Relaxed structures from a DFT study of MeCpH adsorbed on α-cristobalite SiO2(101) with 4.9 single silanols per nm²

They can include metastable forms and reference structures, such as a clean host or a free molecule. Learned potentials proposed many of the starting structures, and made any amorphous part.

A slab (C6H24O64Si32), relaxed in r2SCAN+rVV10 with the first 40 atoms held:
126
Lattice="12.8567 0 0 -2.0524 12.6918 0 0 0 29" pbc="T T F"
H 7.08 2.814 5
H 3.353 5.987 5
H -0.375 9.16 5
H 8.755 12.333 5
H 1.73 0.184 5.474
H 10.859 3.357 5.474
H 7.132 6.53 5.474
H 3.405 9.703 5.474
O 5.86 1.102 6.332
O 2.133 4.275 6.332
O 11.262 7.448 6.332
O 7.535 10.621 6.332
Si 6.589 2.542 6.355
Si 2.862 5.715 6.355
Si -0.866 8.888 6.355
Si 8.264 12.061 6.355
Si 2.254 0.294 6.843
O 9.267 0.518 6.773
Si 11.383 3.467 6.843
O 5.539 3.691 6.773
Si 7.656 6.64 6.843
O 1.812 6.864 6.773
Si 3.929 9.813 6.843
O 10.941 10.037 6.773
O 0 2.816 6.898
O 9.129 5.989 6.898
O 5.402 9.162 6.898
O 1.675 12.335 6.898
Si 5.232 0.017 7.345
O 2.383 1.84 7.29
Si 1.505 3.19 7.345
O 11.512 5.013 7.29
Si 10.634 6.363 7.345
O 7.785 8.186 7.29
Si 6.907 9.536 7.345
O 4.058 11.358 7.29
O 7.806 2.577 7.414
O 4.078 5.75 7.414
O 0.351 8.923 7.414
O 9.48 12.096 7.414
Si 9.101 1.719 7.845
O 10.408 2.669 7.867
Si 5.38 4.893 7.853
O 6.681 5.85 7.862
Si 1.65 8.065 7.856
O 2.954 9.019 7.864
Si 10.779 11.239 7.855
O -0.773 12.191 7.864
O 5.25 0.647 8.83
O 1.537 3.81 8.834
O 10.659 7 8.826
O 6.944 10.18 8.821
O 8.855 1.134 9.329
O 5.212 4.327 9.355
O 1.458 7.5 9.359
O 10.572 10.689 9.362
O 0.099 2.127 10.242
O 9.254 5.292 10.243
O 5.488 8.491 10.204
Si 4.595 0.395 10.28
Si 0.892 3.542 10.287
Si 10.011 6.724 10.272
Si 6.268 9.908 10.254
O 1.765 11.663 10.255
O 3.581 1.598 10.63
O -0.133 4.746 10.624
O 8.97 7.909 10.624
O 5.24 11.102 10.597
Si 9.375 1.305 10.847
Si 5.688 4.536 10.89
Si 1.935 7.689 10.898
Si 11.047 10.865 10.902
O 10.843 0.66 10.998
O 7.161 3.925 11.143
O 3.417 7.094 11.121
O -0.333 10.258 11.108
O 9.514 2.859 11.264
O 5.804 6.102 11.276
O 2.034 9.25 11.304
O 5.767 0.4 11.396
Si 12.359 1.109 11.351
O 2.047 3.548 11.415
Si 8.716 4.26 11.38
O 11.178 6.753 11.389
Si 4.962 7.474 11.358
O 7.425 9.917 11.386
Si 1.207 10.635 11.385
O -1.715 12.415 11.355
O 8.355 0.519 11.829
Si 3.395 2.726 11.789
O 4.633 3.764 11.829
Si -0.367 5.876 11.761
O 0.904 6.875 11.843
Si 8.74 9.049 11.752
O 10.013 10.041 11.837
Si 5.024 12.218 11.751
O 12.491 1.913 12.751
O 8.97 4.923 12.849
O 5.179 8.201 12.806
O 1.357 11.331 12.85
O 3.297 2.044 13.25
H 9.888 4.903 13.157
O -0.736 5.168 13.18
H 6.076 8.142 13.164
O 8.385 8.35 13.182
H 4.958 10.552 13.239
H 2.252 11.399 13.205
O 4.725 11.487 13.174
H 2.946 1.149 13.295
H -0.391 4.281 13.343
H 8.76 7.479 13.353
H 8.192 11.892 13.356
H 12.212 1.485 13.581
H 9.487 1.92 13.814
C 8.386 11.875 14.433
H 9.217 11.194 14.619
C 9.76 1.697 14.852
H 7.488 11.458 14.899
C 10.721 0.546 14.955
H 8.81 1.463 15.349
C 10.478 2.832 15.509
C 11.83 0.986 15.6
H 10.07 3.827 15.614
H 12.696 0.38 15.841
C 11.679 2.399 15.941
H -0.431 2.988 16.456

A slab (C6H24O64Si32), relaxed in r2SCAN+rVV10 with the first 40 atoms held:
126
Lattice="12.8567 0 0 -2.0524 12.6918 0 0 0 29" pbc="T T F"
H 7.08 2.814 5
H 3.353 5.987 5
H -0.375 9.16 5
H 8.755 12.333 5
H 1.73 0.184 5.474
H 10.859 3.357 5.474
H 7.132 6.53 5.474
H 3.405 9.703 5.474
O 5.86 1.102 6.332
O 2.133 4.275 6.332
O 11.262 7.448 6.332
O 7.535 10.621 6.332
Si 6.589 2.542 6.355
Si 2.862 5.715 6.355
Si -0.866 8.888 6.355
Si 8.264 12.061 6.355
Si 2.254 0.294 6.843
O 9.267 0.518 6.773
Si 11.383 3.467 6.843
O 5.539 3.691 6.773
Si 7.656 6.64 6.843
O 1.812 6.864 6.773
Si 3.929 9.813 6.843
O 10.941 10.037 6.773
O 0 2.816 6.898
O 9.129 5.989 6.898
O 5.402 9.162 6.898
O 1.675 12.335 6.898
Si 5.232 0.017 7.345
O 2.383 1.84 7.29
Si 1.505 3.19 7.345
O 11.512 5.013 7.29
Si 10.634 6.363 7.345
O 7.785 8.186 7.29
Si 6.907 9.536 7.345
O 4.058 11.358 7.29
O 7.806 2.577 7.414
O 4.078 5.75 7.414
O 0.351 8.923 7.414
O 9.48 12.096 7.414
Si 1.647 8.065 7.849
Si 9.105 1.718 7.855
O 10.408 2.673 7.864
Si 5.377 4.894 7.853
O 6.681 5.845 7.865
O 2.954 9.015 7.865
Si 10.781 11.239 7.853
O -0.774 12.195 7.862
O 5.258 0.652 8.827
O 1.541 3.831 8.823
O 10.647 6.996 8.828
O 6.943 10.151 8.835
O 1.408 7.489 9.337
O 8.91 1.154 9.358
O 5.172 4.342 9.36
O 10.605 10.675 9.355
O 0.077 2.146 10.205
O 9.196 5.327 10.246
O 1.784 11.643 10.236
Si 4.602 0.378 10.271
Si 0.859 3.563 10.253
Si 9.983 6.746 10.274
O 5.479 8.494 10.258
Si 6.289 9.899 10.285
O 3.568 1.571 10.617
O -0.17 4.757 10.591
O 8.972 7.952 10.624
O 5.274 11.117 10.601
Si 9.382 1.352 10.896
Si 5.637 4.528 10.899
Si 1.912 7.663 10.863
Si 11.079 10.884 10.891
O 3.38 7.017 11.022
O 10.862 0.754 11.127
O 7.111 3.921 11.128
O -0.306 10.273 11.137
O 9.483 2.916 11.292
O 5.732 6.08 11.345
O 2.051 9.219 11.272
O -1.662 12.45 11.278
O 5.762 0.402 11.397
Si 12.407 1.131 11.361
O 2.013 3.569 11.39
Si 8.655 4.298 11.382
O 11.15 6.741 11.394
Si 4.895 7.467 11.367
O 7.438 9.903 11.42
Si 1.247 10.615 11.378
Si 3.333 2.704 11.749
Si -0.392 5.874 11.744
O 8.344 0.55 11.843
O 4.596 3.71 11.834
O 0.88 6.87 11.824
Si 8.785 9.075 11.788
O 10.022 10.113 11.83
Si 5.033 12.228 11.754
O -0.232 1.859 12.808
O 8.822 4.995 12.846
O 5.043 8.253 12.777
O 1.487 11.305 12.837
H 0.661 1.793 13.172
O 2.994 2 13.18
H -0.453 4.208 13.237
O -0.692 5.141 13.166
H 9.721 5.055 13.194
O 8.676 8.383 13.244
H 2.393 11.251 13.173
O 4.695 11.485 13.162
H 3.339 1.111 13.324
H 3.244 5.545 13.32
H 8.384 7.467 13.278
H 5.044 10.591 13.269
H 4.854 7.786 13.613
H 6.121 5.216 13.83
C 3.206 5.668 14.412
H 1.221 6.779 14.568
H 2.9 4.686 14.796
C 2.27 6.759 14.822
C 5.782 5.287 14.867
C 4.532 6.082 14.989
H 5.631 4.259 15.211
H 6.59 5.728 15.451
C 2.954 7.676 15.532
C 4.35 7.258 15.639
H 2.55 8.581 15.965
H 5.119 7.799 16.178

A slab (C6H24O64Si32), relaxed in r2SCAN+rVV10 with the first 40 atoms held:
126
Lattice="12.8567 0 0 -2.0524 12.6918 0 0 0 29" pbc="T T F"
H 7.08 2.814 5
H 3.353 5.987 5
H -0.375 9.16 5
H 8.755 12.333 5
H 1.73 0.184 5.474
H 10.859 3.357 5.474
H 7.132 6.53 5.474
H 3.405 9.703 5.474
O 5.86 1.102 6.332
O 2.133 4.275 6.332
O 11.262 7.448 6.332
O 7.535 10.621 6.332
Si 6.589 2.542 6.355
Si 2.862 5.715 6.355
Si -0.866 8.888 6.355
Si 8.264 12.061 6.355
Si 2.254 0.294 6.843
O 9.267 0.518 6.773
Si 11.383 3.467 6.843
O 5.539 3.691 6.773
Si 7.656 6.64 6.843
O 1.812 6.864 6.773
Si 3.929 9.813 6.843
O 10.941 10.037 6.773
O 0 2.816 6.898
O 9.129 5.989 6.898
O 5.402 9.162 6.898
O 1.675 12.335 6.898
Si 5.232 0.017 7.345
O 2.383 1.84 7.29
Si 1.505 3.19 7.345
O 11.512 5.013 7.29
Si 10.634 6.363 7.345
O 7.785 8.186 7.29
Si 6.907 9.536 7.345
O 4.058 11.358 7.29
O 7.806 2.577 7.414
O 4.078 5.75 7.414
O 0.351 8.923 7.414
O 9.48 12.096 7.414
Si 9.102 1.719 7.846
O 10.408 2.669 7.867
Si 5.38 4.893 7.853
O 6.681 5.849 7.862
Si 1.65 8.065 7.855
O 2.953 9.019 7.864
Si 10.779 11.24 7.854
O -0.773 12.191 7.864
O 5.242 0.645 8.832
O 1.54 3.804 8.835
O 10.66 7 8.826
O 6.943 10.18 8.821
O 8.861 1.137 9.333
O 5.207 4.33 9.356
O 1.456 7.496 9.356
O 10.573 10.69 9.36
O 9.249 5.288 10.231
O 5.475 8.496 10.198
Si 4.588 0.403 10.285
O 0.091 2.137 10.264
Si 0.889 3.549 10.286
Si 10.004 6.722 10.269
Si 6.26 9.911 10.25
O 1.748 11.678 10.271
O 3.583 1.615 10.636
O -0.132 4.762 10.603
O 8.96 7.903 10.619
O 5.234 11.107 10.59
Si 9.371 1.31 10.855
Si 5.684 4.544 10.89
Si 1.93 7.695 10.893
Si 11.043 10.868 10.901
O 10.839 0.666 11.018
O 7.155 3.93 11.14
O 3.41 7.094 11.123
O -0.341 10.253 11.113
O 9.508 2.864 11.27
O 5.801 6.111 11.273
O 2.033 9.257 11.288
O -1.717 12.419 11.348
O 5.762 0.401 11.399
Si 12.356 1.111 11.369
O 2.038 3.56 11.419
Si 8.71 4.265 11.375
O 11.165 6.747 11.395
Si 4.953 7.479 11.356
O 7.414 9.913 11.386
Si 1.198 10.636 11.392
Si -0.369 5.881 11.75
Si 8.731 9.045 11.744
O 8.349 0.519 11.83
Si 3.391 2.742 11.794
O 4.629 3.779 11.834
O 0.893 6.889 11.839
O 10 10.041 11.823
Si 5.019 12.217 11.751
O 12.489 1.907 12.777
O 8.959 4.946 12.836
O 5.168 8.211 12.802
O 1.339 11.307 12.867
H 9.875 4.925 13.15
O -0.714 5.14 13.16
H 6.062 8.15 13.166
O 8.389 8.352 13.179
H 4.926 10.532 13.214
H 2.232 11.427 13.211
O 4.735 11.477 13.171
H 2.805 1.252 13.345
O 3.296 2.074 13.261
H -0.347 4.255 13.274
H 8.745 7.472 13.341
H 8.334 12.042 13.34
H 12.159 1.504 13.602
H 9.276 1.985 13.898
C 8.528 12.031 14.421
H 10.195 10.473 14.487
H 7.707 11.44 14.848
C 9.868 11.462 14.768
C 9.473 1.682 14.93
C 10.605 0.722 15.012
H 8.546 1.232 15.294
H 9.673 2.58 15.514
C 10.564 12.379 15.466
C 11.805 0.892 15.62
H -1.292 12.258 15.859
H 12.113 1.781 16.159
